Relaxed structures from a DFT study of gaseous B(OH); name: hydroxoboron

They can include metastable forms and fragments. An ion may have rearranged or come apart. Learned potentials proposed many of the starting structures.

The neutral form of B(OH) (1 B, 1 H and 1 O atoms, singlet), relaxed in ωB97X-D3(BJ):
3
pbc="F F F"
B -0.143 1.004 0.372
O -0.273 -0.164 -0.188
H 0.416 -0.84 -0.183

The cation of B(OH) (1 B, 1 H and 1 O atoms, charge +1, doublet), relaxed in ωB97X-D3(BJ):
3
pbc="F F F"
B -0.328 1.039 0.317
O 0.023 -0.076 -0.022
H 0.305 -0.963 -0.296
